Relaxed surfaces of Ho3Ga5 (Cmcm)

Miller indices refer to the conventional cell with roughly a = 9.3 Å, b = 7.4 Å, c = 9.7 Å. A slab's termination, or an adsorbate's site, needn't be the most stable one. Unless it was free, the lattice is the bulk crystal's, which may come from another functional.

A (111) slab with H added as an adsorbate (20 Ga, 1 H and 12 Ho atoms), relaxed in RPBE with the first 18 atoms held:
33
Lattice="6.0344 0 0 1.21 11.3955 0 0 0 24.3852" pbc="T T F"
Ho 1.786 5.009 6.566
Ga 4.89 4.621 6.854
Ho 4.687 7.661 7.069
Ga 6.078 10.443 7.12
Ga 3.317 2.43 7.171
Ho 0.323 1.725 7.529
Ga 1.654 7.793 7.518
Ga 2.863 10.229 7.502
Ga 3.374 5.717 9.037
Ga 1.905 3.426 9.404
Ga 4.741 3.375 9.423
Ho 3.444 0.533 9.527
Ga 6.14 8.938 9.479
Ga 1.599 11.109 9.801
Ho 6.33 5.938 9.917
Ho 3.212 8.434 10.296
Ho 0.403 2.089 11.589
Ho 3.319 4.585 11.968
Ga 3.211 10.819 12.097
Ga 3.563 1.585 12.346
Ga 1.689 7.089 12.444
Ga 4.862 7.179 12.382
Ho 6.204 9.951 12.378
Ga 6.23 4.861 12.85
Ho 3.246 8.753 14.346
Ga 0.655 0.22 14.367
Ga 2.123 2.498 14.419
Ga 3.546 0.058 14.712
Ga 6.315 7.895 14.681
Ga 4.503 5.905 14.835
Ho 5.096 2.876 14.928
Ho 1.613 5.236 15.456
H 6.279 3.908 16.419

A (111) slab with H added as an adsorbate (20 Ga, 1 H and 12 Ho atoms), relaxed in RPBE with the first 18 atoms held:
33
Lattice="6.0344 0 0 1.21 11.3955 0 0 0 24.3852" pbc="T T F"
Ho 1.786 5.009 6.566
Ga 4.89 4.621 6.854
Ho 4.687 7.661 7.069
Ga 6.078 10.443 7.12
Ga 3.317 2.43 7.171
Ho 0.323 1.725 7.529
Ga 1.654 7.793 7.518
Ga 2.863 10.229 7.502
Ga 3.374 5.717 9.037
Ga 1.905 3.426 9.404
Ga 4.741 3.375 9.423
Ho 3.444 0.533 9.527
Ga 6.14 8.938 9.479
Ga 1.599 11.109 9.801
Ho 6.33 5.938 9.917
Ho 3.212 8.434 10.296
Ho 0.403 2.089 11.589
Ho 3.319 4.585 11.968
Ga 3.202 10.796 11.961
Ho 6.224 10.023 12.397
Ga 3.497 1.545 12.486
Ga 1.711 7.096 12.47
Ga 4.911 7.163 12.462
Ga 6.268 4.808 12.867
Ga 0.923 0.343 14.301
Ga 1.91 2.827 14.308
Ho 3.289 8.834 14.331
Ga 6.343 8.068 14.711
Ga 3.608 0.002 14.821
Ho 4.931 2.851 14.852
Ga 4.782 5.916 15.064
Ho 1.853 5.538 15.342
H 4.252 1.052 16

A (111) slab (20 Ga and 12 Ho atoms), relaxed in RPBE with the first 18 atoms held:
32
Lattice="6.0344 0 0 1.21 11.3955 0 0 0 24.3852" pbc="T T F"
Ho 1.786 5.009 6.566
Ga 4.89 4.621 6.854
Ho 4.687 7.661 7.069
Ga 6.078 10.443 7.12
Ga 3.317 2.43 7.171
Ho 0.323 1.725 7.529
Ga 1.654 7.793 7.518
Ga 2.863 10.229 7.502
Ga 3.374 5.717 9.037
Ga 1.905 3.426 9.404
Ga 4.741 3.375 9.423
Ho 3.444 0.533 9.527
Ga 6.14 8.938 9.479
Ga 1.599 11.109 9.801
Ho 6.33 5.938 9.917
Ho 3.212 8.434 10.296
Ho 0.403 2.089 11.589
Ho 3.319 4.585 11.968
Ga 3.223 10.811 12.084
Ga 3.504 1.591 12.401
Ho 6.205 9.986 12.359
Ga 1.715 7.087 12.482
Ga 4.904 7.151 12.46
Ga 6.272 4.807 12.855
Ga 0.752 0.299 14.403
Ga 1.959 2.739 14.368
Ho 3.293 8.797 14.355
Ga 6.335 8.088 14.71
Ga 3.579 0.075 14.765
Ho 4.958 2.863 14.82
Ga 4.78 5.901 15.038
Ho 1.848 5.518 15.321
